Relaxed structures from a DFT study of these cases:
- interstitial N in Mo3Si (Pm-3n)
- off-center N on Si's site in Mo3Si (Pm-3n)
- off-center N on Mo's site in Mo3Si (Pm-3n)

They can include metastable forms and reference structures, such as a clean host or a free molecule. Learned potentials proposed many of the starting structures, and made any amorphous part.

A periodic cell (Mo162NSi54), relaxed in r2SCAN:
217
Lattice="14.6531 0 0 0 14.6531 0 0 0 14.6531" pbc="T T T"
Si 4.869 0.01 0.009
Mo 8.566 2.442 0.004
Mo 11.018 2.428 0.008
Mo 13.46 2.408 0.046
Si 9.784 4.875 0.004
Si 14.648 4.885 0.008
Mo 1.232 7.324 -0.001
Mo 3.679 7.349 -0.001
Mo 8.554 7.322 0.001
Mo 10.993 7.312 0.002
Mo 13.437 7.319 0.002
Si 0.005 9.74 -0.001
Si 4.884 9.782 0
Si 9.764 9.756 0
Mo 13.396 12.119 0.014
Mo 3.656 12.23 0.005
Mo 6.097 12.215 0.001
Mo 8.532 12.208 0.001
Mo 10.964 12.188 -0.001
Si 9.751 14.647 0.001
N 0.436 0.995 0.658
Mo 7.325 0 1.222
Mo 2.378 0.059 1.192
Mo 2.461 4.913 1.206
Mo 7.339 4.888 1.222
Mo 12.22 4.869 1.229
Mo 12.202 9.748 1.225
Mo 2.444 9.772 1.223
Mo 7.324 9.769 1.221
Mo 12.149 14.605 1.248
Mo 4.875 1.222 2.438
Si 7.325 2.443 2.444
Mo 4.899 3.674 2.44
Mo 9.772 3.657 2.445
Mo 0.008 6.102 2.447
Mo 4.895 6.114 2.443
Mo 9.772 6.101 2.445
Si 2.448 7.336 2.441
Si 7.33 7.327 2.442
Si 12.212 7.316 2.445
Mo 0 8.54 2.445
Mo 9.766 8.542 2.445
Mo 4.889 8.554 2.443
Mo 4.878 10.993 2.442
Mo 9.758 10.984 2.446
Mo 14.645 10.974 2.448
Si 2.432 12.225 2.433
Si 7.316 12.211 2.444
Mo 4.873 13.433 2.442
Mo 9.753 13.425 2.449
Mo 9.758 1.218 2.451
Si 12.2 2.432 2.466
Si 2.478 2.492 2.481
Mo 0.003 3.671 2.479
Si 12.186 12.188 2.454
Mo 14.614 13.397 2.508
Mo 14.605 1.204 2.576
Mo 2.435 0.005 3.649
Mo 7.318 0 3.665
Mo 2.449 4.901 3.662
Mo 7.331 4.887 3.664
Mo 12.209 4.885 3.674
Mo 2.442 9.773 3.662
Mo 7.324 9.769 3.664
Mo 12.205 9.759 3.667
Mo 12.195 14.648 3.685
Si 4.878 0.004 4.879
Mo 1.212 2.448 4.899
Mo 3.664 2.446 4.892
Mo 6.104 2.446 4.884
Mo 8.542 2.442 4.888
Mo 10.978 2.442 4.898
Mo 13.409 2.462 4.931
Si 0.002 4.884 4.894
Si 4.887 4.888 4.884
Si 9.766 4.885 4.888
Mo 1.221 7.328 4.884
Mo 3.665 7.331 4.885
Mo 6.107 7.329 4.884
Mo 8.548 7.326 4.886
Mo 10.989 7.325 4.888
Mo 13.433 7.324 4.886
Si 4.883 9.772 4.884
Si 9.765 9.765 4.887
Si 14.651 9.768 4.886
Mo 1.221 12.205 4.888
Mo 3.658 12.215 4.882
Mo 6.1 12.211 4.885
Mo 8.54 12.208 4.887
Mo 10.982 12.205 4.891
Mo 13.424 12.204 4.894
Si 9.756 14.649 4.892
Si 14.647 14.648 4.929
Mo 2.446 0.003 6.096
Mo 7.32 -0.001 6.106
Mo 12.199 0 6.118
Mo 2.447 4.892 6.106
Mo 7.327 4.886 6.107
Mo 12.205 4.889 6.113
Mo 2.443 9.769 6.104
Mo 7.325 9.769 6.106
Mo 12.206 9.763 6.109
Mo 4.884 1.224 7.324
Mo 9.763 1.22 7.332
Mo 14.651 1.227 7.341
Si 2.442 2.445 7.323
Si 7.326 2.443 7.326
Si 12.204 2.443 7.345
Mo 0 3.671 7.337
Mo 4.888 3.667 7.325
Mo 9.767 3.663 7.332
Mo -0.001 6.108 7.327
Mo 4.888 6.109 7.324
Mo 9.769 6.105 7.329
Si 2.444 7.329 7.324
Si 7.328 7.327 7.327
Si 12.211 7.326 7.329
Mo 0 8.547 7.324
Mo 9.767 8.546 7.328
Mo 4.886 8.551 7.324
Mo 4.882 10.993 7.324
Mo 9.765 10.987 7.329
Mo 14.651 10.985 7.325
Si 2.44 12.212 7.322
Si 7.324 12.211 7.327
Si 12.206 12.206 7.326
Mo 4.883 13.435 7.323
Mo 9.764 13.43 7.33
Mo 14.651 13.429 7.331
Mo 2.443 0.003 8.535
Mo 7.325 0 8.548
Mo 2.447 4.889 8.542
Mo 7.331 4.887 8.548
Mo 2.444 9.769 8.543
Mo 7.326 9.769 8.547
Mo 12.208 9.764 8.549
Mo 12.208 14.649 8.55
Mo 12.211 4.886 8.553
Si 0.001 0.001 9.755
Si 4.889 0.004 9.766
Mo 3.669 2.448 9.761
Mo 6.112 2.446 9.764
Mo 8.551 2.442 9.77
Mo 10.994 2.441 9.778
Mo 13.433 2.447 9.769
Mo 1.227 2.452 9.763
Si 0.004 4.889 9.77
Si 4.893 4.89 9.763
Si 9.773 4.882 9.773
Mo 1.224 7.33 9.762
Mo 3.667 7.331 9.763
Mo 6.109 7.331 9.766
Mo 8.55 7.326 9.77
Mo 10.992 7.323 9.769
Mo 13.433 7.325 9.769
Si -0.001 9.765 9.764
Si 4.885 9.773 9.766
Si 9.766 9.765 9.768
Mo 1.221 12.205 9.759
Mo 3.662 12.213 9.763
Mo 6.104 12.212 9.766
Mo 8.545 12.209 9.767
Mo 10.987 12.205 9.769
Mo 13.426 12.199 9.756
Si 9.765 14.651 9.771
Mo 2.454 0 10.967
Mo 7.326 0.001 10.988
Mo 2.454 4.897 10.98
Mo 7.337 4.885 10.989
Mo 12.217 4.878 10.994
Mo 2.444 9.771 10.984
Mo 7.327 9.77 10.989
Mo 12.207 9.761 10.991
Mo 12.204 14.644 10.983
Mo 0.01 13.411 12.142
Mo -0.001 1.233 12.157
Mo 4.897 1.235 12.207
Mo 9.77 1.217 12.212
Si 7.338 2.443 12.21
Si 12.228 2.432 12.228
Si 2.458 2.46 12.189
Mo 0.017 3.672 12.21
Mo 4.902 3.677 12.204
Mo 9.78 3.657 12.218
Mo 0.008 6.107 12.212
Mo 4.902 6.118 12.203
Mo 9.776 6.099 12.214
Si 2.45 7.349 12.2
Si 7.335 7.329 12.21
Si 12.213 7.315 12.21
Mo 0 8.539 12.206
Mo 9.768 8.542 12.211
Mo 4.891 8.556 12.207
Mo 4.883 10.997 12.211
Mo 9.763 10.985 12.21
Mo 14.65 10.972 12.202
Si 2.442 12.2 12.205
Si 7.319 12.211 12.209
Si 12.205 12.197 12.207
Mo 4.882 13.44 12.21
Mo 9.755 13.423 12.205
Mo 2.491 0.002 13.382
Mo 7.323 -0.001 13.433
Mo 2.48 4.948 13.402
Mo 7.34 4.888 13.432
Mo 12.223 4.872 13.436
Mo 12.203 9.744 13.429
Mo 2.448 9.769 13.43
Mo 7.324 9.77 13.432
Mo 12.169 14.635 13.427
Si 14.478 14.344 14.432
Mo 3.726 2.487 14.639
Mo 1.353 2.621 14.606
Mo 1.216 12.181 14.642
Mo 6.144 2.445 14.65
Si 4.903 4.905 14.651
Mo 6.115 7.335 14.651

A periodic cell (Mo162NSi53), relaxed in r2SCAN:
216
Lattice="14.6531 0 0 0 14.6531 0 0 0 14.6531" pbc="T T T"
Si 4.836 0.008 0
N 0.419 0.897 0
Mo 6.143 2.437 0
Mo 8.564 2.438 0
Mo 11.006 2.436 0
Mo 13.434 2.383 0
Mo 3.73 2.503 0
Mo 1.35 2.618 0
Si 4.902 4.909 0
Si 9.777 4.879 0
Si 14.643 4.881 0
Mo 1.226 7.332 0
Mo 6.111 7.337 0
Mo 8.553 7.326 0
Mo 10.993 7.32 0
Mo 13.436 7.323 0
Mo 3.674 7.354 0
Si 4.881 9.787 0
Si 9.763 9.763 0
Si 14.643 9.777 0
Mo 1.196 12.198 0
Mo 3.639 12.221 0
Mo 6.092 12.221 0
Mo 8.54 12.208 0
Mo 10.988 12.188 0
Mo 13.429 12.211 0
Si 9.768 14.641 0
Mo 2.368 0.039 1.212
Mo 2.471 4.941 1.23
Mo 7.337 4.887 1.222
Mo 12.215 4.879 1.221
Mo 2.439 9.776 1.221
Mo 7.323 9.772 1.222
Mo 12.204 9.757 1.221
Mo 12.185 14.615 1.213
Mo 7.318 14.651 1.219
Mo 0.006 1.163 2.275
Mo 4.877 1.227 2.437
Mo 9.764 1.219 2.442
Si 7.33 2.442 2.445
Si 12.222 2.429 2.43
Mo 0.005 3.647 2.435
Mo 4.899 3.675 2.444
Mo 9.775 3.658 2.44
Mo 0.005 6.096 2.443
Mo 4.897 6.115 2.446
Mo 9.773 6.102 2.443
Si 2.445 7.348 2.447
Si 7.331 7.329 2.442
Si 12.214 7.321 2.444
Mo 9.768 8.543 2.444
Mo 14.651 8.542 2.441
Mo 4.887 8.556 2.444
Mo 4.876 10.996 2.441
Mo 9.76 10.985 2.443
Si 2.432 12.223 2.436
Si 7.318 12.213 2.441
Si 12.199 12.195 2.443
Mo 4.865 13.44 2.435
Mo 9.761 13.428 2.443
Mo 14.634 13.398 2.443
Si 2.459 2.478 2.454
Mo 14.645 10.976 2.45
Mo 12.208 14.648 3.65
Mo 2.436 0.003 3.653
Mo 7.318 0.002 3.66
Mo 2.448 4.896 3.668
Mo 7.333 4.886 3.664
Mo 12.214 4.875 3.664
Mo 2.439 9.772 3.664
Mo 7.324 9.769 3.664
Mo 12.207 9.762 3.665
Si 14.65 0.012 4.839
Si 4.877 0.003 4.881
Mo 1.216 2.435 4.86
Mo 3.665 2.442 4.885
Mo 6.105 2.442 4.885
Mo 8.549 2.439 4.885
Mo 10.989 2.436 4.88
Mo 13.432 2.43 4.863
Si 0.001 4.876 4.879
Si 4.888 4.886 4.887
Si 9.772 4.88 4.884
Mo 1.221 7.324 4.886
Mo 3.663 7.328 4.888
Mo 6.106 7.329 4.887
Mo 8.548 7.325 4.885
Mo 10.991 7.322 4.886
Mo 13.433 7.319 4.884
Si 4.881 9.773 4.885
Si 9.767 9.767 4.885
Si 14.65 9.764 4.887
Mo 1.218 12.211 4.886
Mo 3.657 12.215 4.882
Mo 6.1 12.214 4.882
Mo 8.542 12.211 4.885
Mo 10.986 12.208 4.883
Mo 13.429 12.211 4.887
Si 9.768 14.65 4.883
Mo 2.432 0 6.102
Mo 7.324 -0.001 6.105
Mo 2.442 4.878 6.107
Mo 7.329 4.882 6.106
Mo 12.212 4.876 6.105
Mo 2.438 9.77 6.107
Mo 7.325 9.77 6.106
Mo 12.21 9.765 6.106
Mo 12.215 14.65 6.103
Mo -0.001 1.215 7.327
Mo 4.879 1.221 7.327
Mo 9.772 1.219 7.327
Si 2.436 2.437 7.327
Si 7.326 2.439 7.327
Si 12.214 2.434 7.327
Mo 4.886 3.664 7.327
Mo 9.771 3.66 7.327
Mo 14.651 3.653 7.327
Mo -0.001 6.1 7.327
Mo 4.884 6.106 7.327
Mo 9.771 6.102 7.327
Si 2.441 7.324 7.327
Si 7.327 7.326 7.327
Si 12.212 7.32 7.327
Mo -0.001 8.545 7.327
Mo 4.884 8.55 7.327
Mo 9.767 8.545 7.327
Mo 4.88 10.992 7.327
Mo 9.767 10.988 7.327
Mo 14.65 10.991 7.327
Si 2.436 12.215 7.327
Si 7.322 12.212 7.327
Si 12.208 12.21 7.327
Mo 4.879 13.435 7.327
Mo 9.768 13.43 7.327
Mo 14.649 13.435 7.327
Mo 7.324 -0.001 8.548
Mo 2.442 4.878 8.546
Mo 7.329 4.882 8.547
Mo 12.212 4.876 8.548
Mo 2.438 9.77 8.546
Mo 7.325 9.77 8.547
Mo 12.21 9.765 8.547
Mo 12.215 14.65 8.55
Mo 2.432 0 8.551
Si 4.877 0.003 9.772
Si 14.65 0.012 9.814
Mo 1.216 2.435 9.793
Mo 3.665 2.442 9.768
Mo 6.105 2.442 9.768
Mo 8.549 2.439 9.768
Mo 10.989 2.436 9.773
Mo 13.432 2.43 9.79
Si 0.001 4.876 9.774
Si 4.888 4.886 9.767
Si 9.772 4.88 9.769
Mo 1.221 7.324 9.767
Mo 3.663 7.328 9.765
Mo 6.106 7.329 9.766
Mo 8.548 7.325 9.768
Mo 10.991 7.322 9.767
Mo 13.433 7.319 9.769
Si 4.881 9.773 9.768
Si 9.767 9.767 9.768
Si 14.65 9.764 9.766
Mo 1.218 12.211 9.767
Mo 3.657 12.215 9.771
Mo 6.1 12.214 9.771
Mo 8.542 12.211 9.768
Mo 10.986 12.208 9.77
Mo 13.429 12.211 9.766
Si 9.768 14.65 9.77
Mo 2.436 0.003 11
Mo 7.318 0.002 10.993
Mo 2.448 4.896 10.986
Mo 7.333 4.886 10.989
Mo 12.214 4.875 10.989
Mo 2.439 9.772 10.989
Mo 7.324 9.769 10.989
Mo 12.207 9.762 10.988
Mo 12.208 14.648 11.003
Mo 4.877 1.227 12.216
Mo 9.764 1.219 12.212
Si 7.33 2.442 12.208
Si 12.222 2.429 12.223
Si 2.459 2.478 12.199
Mo 0.005 3.647 12.218
Mo 4.899 3.675 12.209
Mo 9.775 3.658 12.213
Mo 0.005 6.096 12.21
Mo 4.897 6.115 12.207
Mo 9.773 6.102 12.21
Si 2.445 7.348 12.206
Si 7.331 7.329 12.211
Si 12.214 7.321 12.209
Mo 9.768 8.543 12.209
Mo 14.651 8.542 12.212
Mo 4.887 8.556 12.209
Mo 4.876 10.996 12.212
Mo 9.76 10.985 12.21
Mo 14.645 10.976 12.203
Si 2.432 12.223 12.217
Si 7.318 12.213 12.213
Si 12.199 12.195 12.21
Mo 4.865 13.44 12.218
Mo 9.761 13.428 12.21
Mo 14.634 13.398 12.211
Mo 0.006 1.163 12.378
Mo 2.368 0.039 13.441
Mo 2.471 4.941 13.423
Mo 7.337 4.887 13.431
Mo 12.215 4.879 13.433
Mo 2.439 9.776 13.432
Mo 7.323 9.772 13.431
Mo 12.204 9.757 13.432
Mo 12.185 14.615 13.44
Mo 7.318 14.651 13.434

A periodic cell (Mo161NSi54), relaxed in r2SCAN:
216
Lattice="14.6531 0 0 0 14.6531 0 0 0 14.6531" pbc="T T T"
Si 0.034 0.001 0.018
Mo 1.22 2.428 0.032
Mo 3.665 2.425 0.035
Mo 6.108 2.438 0.003
Mo 8.547 2.443 0
Mo 10.989 2.443 0.002
Mo 13.43 2.436 0.005
Si 0 4.874 0.005
Si 4.884 4.875 0.004
Si 9.769 4.884 0.001
Mo 6.105 7.324 -0.001
Mo 13.433 7.323 -0.001
Mo 1.21 12.212 0.006
Mo 3.661 12.2 -0.001
Mo 6.104 12.216 0.01
Si 4.848 14.648 0.034
Mo 7.339 0.004 1.216
Mo 12.19 0.002 1.217
Mo 2.444 4.868 1.229
Mo 7.326 4.885 1.223
Mo 12.211 4.886 1.221
Mo 2.442 9.713 1.196
Mo 7.327 9.766 1.219
Mo 12.206 9.761 1.217
Mo 2.445 14.642 1.513
Si 2.383 12.048 2.341
Mo 4.93 1.245 2.449
Mo 9.766 1.225 2.443
Mo 14.622 1.217 2.445
Si 7.335 2.447 2.447
Si 12.209 2.446 2.445
Mo 0.005 3.666 2.449
Mo 9.77 3.666 2.443
Mo 4.887 6.108 2.444
Mo 9.77 6.107 2.442
Mo 14.65 6.103 2.443
Si 2.441 7.308 2.445
Si 7.327 7.329 2.442
Si 12.212 7.327 2.443
Mo -0.001 8.546 2.44
Mo 4.884 8.544 2.437
Mo 9.768 8.546 2.443
Mo 4.903 10.979 2.424
Mo 9.763 10.989 2.441
Mo 14.642 10.991 2.442
Si 7.334 12.213 2.442
Si 12.188 12.199 2.441
Mo 9.768 13.434 2.441
Mo 14.553 13.446 2.414
Si 2.446 2.397 2.496
Mo 4.888 3.672 2.452
Mo 4.884 13.433 2.464
N 2.835 13.528 3.241
Mo 7.335 0.002 3.659
Mo 12.195 0.004 3.661
Mo 2.444 4.883 3.672
Mo 7.33 4.891 3.665
Mo 12.209 4.888 3.664
Mo 2.439 9.765 3.655
Mo 7.326 9.77 3.665
Mo 12.209 9.765 3.662
Si 0.032 0.012 4.85
Si 9.769 0.003 4.887
Si 4.911 0.055 4.91
Mo 3.664 2.442 4.897
Mo 8.553 2.449 4.889
Mo 10.993 2.446 4.886
Mo 13.43 2.445 4.884
Mo 1.225 2.452 4.899
Mo 6.119 2.46 4.89
Si 0 4.885 4.885
Si 4.885 4.887 4.887
Si 9.77 4.888 4.886
Mo 1.222 7.33 4.886
Mo 3.665 7.334 4.885
Mo 6.104 7.333 4.885
Mo 8.548 7.329 4.886
Mo 10.99 7.327 4.886
Mo 13.433 7.329 4.884
Si 0.006 9.776 4.88
Si 4.877 9.791 4.881
Si 9.768 9.77 4.885
Mo 1.193 12.225 4.886
Mo 6.101 12.219 4.881
Mo 8.545 12.212 4.887
Mo 10.98 12.212 4.885
Mo 13.421 12.212 4.882
Mo 3.662 12.264 4.854
Mo 2.446 0.011 5.93
Mo 7.335 0.006 6.108
Mo 12.215 0.001 6.101
Mo 2.445 4.894 6.11
Mo 7.329 4.891 6.109
Mo 12.212 4.888 6.108
Mo 2.449 9.784 6.1
Mo 7.324 9.773 6.105
Mo 12.212 9.771 6.103
Mo 4.897 1.231 7.33
Mo 9.773 1.223 7.331
Mo 14.649 1.226 7.311
Si 2.446 2.417 7.318
Si 7.33 2.448 7.332
Si 12.215 2.445 7.328
Mo 0.004 3.665 7.329
Mo 4.883 3.668 7.333
Mo 9.771 3.666 7.327
Mo 0.004 6.108 7.325
Mo 4.884 6.109 7.327
Mo 9.77 6.107 7.328
Si 2.444 7.334 7.328
Si 7.326 7.33 7.327
Si 12.214 7.329 7.326
Mo 9.769 8.55 7.326
Mo 0.004 8.551 7.322
Mo 4.884 8.551 7.324
Mo 0.007 10.994 7.319
Mo 4.885 10.991 7.326
Mo 9.768 10.992 7.327
Si 2.447 12.247 7.292
Si 7.327 12.215 7.327
Si 12.211 12.212 7.325
Mo 4.892 13.432 7.315
Mo 9.771 13.434 7.33
Mo 14.646 13.435 7.307
Mo 2.442 0 8.454
Mo 12.217 0.002 8.545
Mo 12.213 4.886 8.549
Mo 2.444 9.782 8.539
Mo 7.328 9.77 8.547
Mo 12.212 9.77 8.545
Mo 7.326 0.003 8.55
Mo 2.443 4.878 8.552
Mo 7.327 4.887 8.55
Si 0.024 -0.001 9.757
Si 4.861 0 9.761
Si 9.77 0.001 9.77
Mo 1.224 2.435 9.768
Mo 3.662 2.436 9.772
Mo 6.104 2.441 9.776
Mo 8.548 2.443 9.771
Mo 10.993 2.443 9.77
Mo 13.436 2.438 9.772
Si 0.002 4.882 9.771
Si 4.884 4.883 9.773
Si 9.77 4.884 9.77
Mo 1.222 7.326 9.767
Mo 3.663 7.326 9.768
Mo 6.105 7.327 9.769
Mo 8.548 7.327 9.77
Mo 10.99 7.327 9.768
Mo 13.434 7.326 9.767
Si 0 9.769 9.764
Si 4.884 9.77 9.766
Si 9.77 9.77 9.768
Mo 1.223 12.219 9.756
Mo 3.661 12.219 9.76
Mo 6.102 12.217 9.768
Mo 8.545 12.212 9.768
Mo 10.991 12.212 9.768
Mo 13.434 12.215 9.764
Mo 2.442 0 11.008
Mo 7.32 0 10.992
Mo 12.217 0 10.988
Mo 2.442 4.874 10.994
Mo 7.326 4.884 10.992
Mo 12.213 4.883 10.991
Mo 2.441 9.775 10.979
Mo 7.325 9.769 10.989
Mo 12.211 9.769 10.988
Mo 0.004 1.216 12.219
Mo 4.88 1.216 12.223
Mo 9.769 1.22 12.211
Si 2.442 2.417 12.235
Si 7.326 2.443 12.213
Si 12.213 2.441 12.213
Mo 0.006 3.657 12.216
Mo 4.878 3.657 12.218
Mo 9.769 3.663 12.212
Mo 0.002 6.101 12.212
Mo 4.883 6.101 12.212
Mo 9.769 6.104 12.211
Si 2.442 7.32 12.21
Si 7.325 7.325 12.211
Si 12.212 7.324 12.209
Mo 0 8.546 12.209
Mo 4.883 8.547 12.209
Mo 9.768 8.547 12.209
Mo 0.001 10.989 12.202
Mo 4.882 10.991 12.206
Mo 9.767 10.989 12.209
Si 2.439 12.231 12.212
Si 7.323 12.21 12.212
Si 12.21 12.21 12.206
Mo 0.001 13.429 12.216
Mo 4.881 13.432 12.217
Mo 9.766 13.432 12.21
Mo 7.319 -0.001 13.433
Mo 2.443 4.869 13.439
Mo 7.326 4.883 13.434
Mo 12.211 4.883 13.433
Mo 2.439 9.767 13.418
Mo 7.323 9.768 13.431
Mo 12.21 9.765 13.429
Mo 12.215 14.651 13.433
Mo 2.441 14.649 13.53
Si 9.767 0.001 14.648
Mo 1.219 7.313 14.649
Si 4.884 9.765 14.643
Si 14.649 9.767 14.649
Mo 8.544 12.211 14.649
Mo 10.985 12.21 14.65
Mo 13.42 12.208 14.646
Mo 3.664 7.315 14.651
Mo 8.548 7.325 14.651
Mo 10.99 7.325 14.651
Si 9.766 9.767 14.651

A periodic cell (Mo161NSi54), relaxed in r2SCAN:
216
Lattice="14.6531 0 0 0 14.6531 0 0 0 14.6531" pbc="T T T"
Mo 1.223 2.445 0.019
Mo 3.661 2.445 0.019
Mo 6.105 2.44 0.001
Mo 13.433 2.44 0.001
Si -0.001 4.882 0.002
Si 4.885 4.882 0.002
Mo 1.221 7.331 0.001
Mo 3.664 7.331 0.001
Mo 6.105 7.327 0.001
Mo 13.433 7.327 0.001
Si 0 9.774 0.004
Si 4.884 9.774 0.004
Si 9.769 9.768 -0.001
Mo 1.217 12.216 0.027
Mo 3.668 12.216 0.027
Mo 6.107 12.212 0
Mo 13.43 12.212 0
Si 0.033 14.651 0.015
Si 4.851 14.651 0.015
Mo 2.442 4.896 1.217
Mo 7.328 4.886 1.219
Mo 12.209 4.886 1.219
Mo 2.442 9.778 1.226
Mo 7.326 9.765 1.221
Mo 12.212 9.765 1.221
Mo 7.344 14.65 1.216
Mo 12.194 14.65 1.216
Mo 2.442 14.649 1.487
Mo 4.961 1.209 2.414
Mo 9.769 1.218 2.438
Mo 14.576 1.209 2.414
Si 7.34 2.447 2.438
Si 12.198 2.447 2.438
Mo 0.005 3.657 2.443
Mo 4.879 3.657 2.443
Mo 9.769 3.663 2.439
Mo 0.002 6.101 2.442
Mo 4.882 6.101 2.442
Mo 9.769 6.105 2.441
Si 2.442 7.335 2.444
Si 7.324 7.323 2.443
Si 12.213 7.323 2.443
Mo 4.886 8.545 2.444
Mo 9.769 8.543 2.441
Mo 14.652 8.545 2.444
Mo 0.003 10.985 2.448
Mo 4.882 10.985 2.448
Mo 9.769 10.986 2.44
Si 7.329 12.203 2.442
Si 12.208 12.203 2.442
Mo 4.92 13.436 2.44
Mo 9.769 13.425 2.439
Mo 14.618 13.436 2.44
Si 2.442 2.439 2.457
Si 2.442 12.255 2.484
Mo 2.442 4.887 3.657
Mo 7.326 4.883 3.664
Mo 12.212 4.883 3.664
Mo 2.442 9.768 3.67
Mo 7.33 9.761 3.663
Mo 12.207 9.761 3.663
Mo 7.355 14.643 3.656
Mo 12.183 14.643 3.656
N 2.442 1.086 3.873
Mo 6.117 2.433 4.871
Mo 8.554 2.44 4.885
Mo 10.983 2.44 4.885
Mo 13.42 2.433 4.871
Mo 1.194 2.485 4.891
Mo 3.691 2.485 4.891
Si 4.892 4.888 4.89
Si 9.769 4.882 4.884
Si 14.645 4.888 4.89
Mo 1.221 7.323 4.888
Mo 3.663 7.323 4.888
Mo 6.107 7.326 4.886
Mo 8.549 7.324 4.886
Mo 10.988 7.324 4.886
Mo 13.43 7.326 4.886
Si 0 9.766 4.883
Si 4.885 9.766 4.883
Si 9.769 9.765 4.884
Mo 1.224 12.208 4.884
Mo 3.66 12.208 4.884
Mo 6.114 12.197 4.881
Mo 8.549 12.202 4.886
Mo 10.988 12.202 4.886
Mo 13.424 12.197 4.881
Si 4.922 14.613 4.868
Si 9.769 14.648 4.889
Si 14.615 14.613 4.868
Mo 2.442 0.047 5.77
Mo 2.442 4.884 6.109
Mo 7.329 4.883 6.106
Mo 12.208 4.883 6.106
Mo 2.442 9.766 6.107
Mo 7.328 9.764 6.107
Mo 12.209 9.764 6.107
Mo 7.328 14.649 6.103
Mo 12.209 14.649 6.103
Mo 0.002 1.227 7.309
Mo 4.882 1.227 7.309
Mo 9.769 1.219 7.329
Si 2.442 2.399 7.301
Si 7.325 2.439 7.324
Si 12.212 2.439 7.324
Mo 4.89 3.67 7.333
Mo 9.769 3.662 7.329
Mo 14.648 3.67 7.333
Mo 4.887 6.109 7.331
Mo 9.769 6.105 7.327
Mo 14.651 6.109 7.331
Si 2.442 7.328 7.332
Si 7.326 7.326 7.328
Si 12.211 7.326 7.328
Mo 9.769 8.547 7.328
Mo 0.001 8.55 7.328
Mo 4.883 8.55 7.328
Mo 0.006 10.991 7.323
Mo 4.879 10.991 7.323
Mo 9.769 10.988 7.326
Si 7.322 12.209 7.326
Si 12.215 12.209 7.326
Si 2.442 12.26 7.301
Mo 0.011 13.431 7.309
Mo 4.873 13.431 7.309
Mo 9.769 13.43 7.329
Mo 2.442 0.002 8.46
Mo 7.316 0 8.545
Mo 12.222 0 8.545
Mo 2.442 4.876 8.544
Mo 7.328 4.884 8.548
Mo 12.209 4.884 8.548
Mo 2.442 9.78 8.549
Mo 7.325 9.77 8.548
Mo 12.213 9.77 8.548
Si 0.027 0.004 9.76
Si 4.858 0.004 9.76
Si 9.769 -0.001 9.766
Mo 1.223 2.445 9.761
Mo 3.661 2.445 9.761
Mo 6.103 2.439 9.769
Mo 8.545 2.441 9.768
Mo 10.992 2.441 9.768
Mo 13.434 2.439 9.769
Si 0 4.886 9.772
Si 4.885 4.886 9.772
Si 9.769 4.883 9.769
Mo 1.223 7.329 9.771
Mo 3.662 7.329 9.771
Mo 6.105 7.329 9.77
Mo 8.547 7.328 9.77
Mo 10.99 7.328 9.77
Mo 13.432 7.329 9.77
Si 0.001 9.773 9.769
Si 4.883 9.773 9.769
Si 9.769 9.77 9.768
Mo 1.225 12.216 9.764
Mo 3.659 12.216 9.764
Mo 6.101 12.216 9.766
Mo 8.546 12.211 9.768
Mo 10.992 12.211 9.768
Mo 13.437 12.216 9.766
Mo 2.442 0.006 10.983
Mo 7.32 0 10.988
Mo 12.218 0 10.988
Mo 2.442 4.881 10.989
Mo 7.325 4.885 10.99
Mo 12.212 4.885 10.99
Mo 2.442 9.778 10.993
Mo 7.324 9.77 10.99
Mo 12.213 9.77 10.99
Mo 0.006 1.221 12.218
Mo 4.879 1.221 12.218
Mo 9.769 1.22 12.207
Si 2.442 2.416 12.221
Si 7.324 2.442 12.21
Si 12.214 2.442 12.21
Mo 0.005 3.662 12.212
Mo 4.88 3.662 12.212
Mo 9.769 3.663 12.209
Mo 0.002 6.105 12.212
Mo 4.883 6.105 12.212
Mo 9.769 6.105 12.21
Si 2.442 7.33 12.213
Si 7.325 7.328 12.211
Si 12.213 7.328 12.211
Mo 9.769 8.548 12.21
Mo 0.002 8.551 12.213
Mo 4.882 8.551 12.213
Mo 0.007 10.995 12.213
Mo 4.877 10.995 12.213
Mo 9.769 10.989 12.208
Si 2.442 12.245 12.229
Si 7.323 12.211 12.209
Si 12.214 12.211 12.209
Mo 0.007 13.435 12.216
Mo 4.877 13.435 12.216
Mo 9.769 13.432 12.207
Mo 7.319 -0.001 13.43
Mo 12.219 -0.001 13.43
Mo 2.442 4.88 13.431
Mo 7.325 4.885 13.431
Mo 12.213 4.885 13.431
Mo 2.442 9.781 13.439
Mo 7.326 9.769 13.432
Mo 12.212 9.769 13.432
Mo 2.442 0.002 13.554
Mo 8.546 2.441 14.648
Mo 10.992 2.441 14.648
Si 9.769 14.65 14.645
Si 9.769 4.884 14.651
Mo 8.547 7.327 14.651
Mo 10.99 7.327 14.651
Mo 8.548 12.208 14.651
Mo 10.99 12.208 14.651
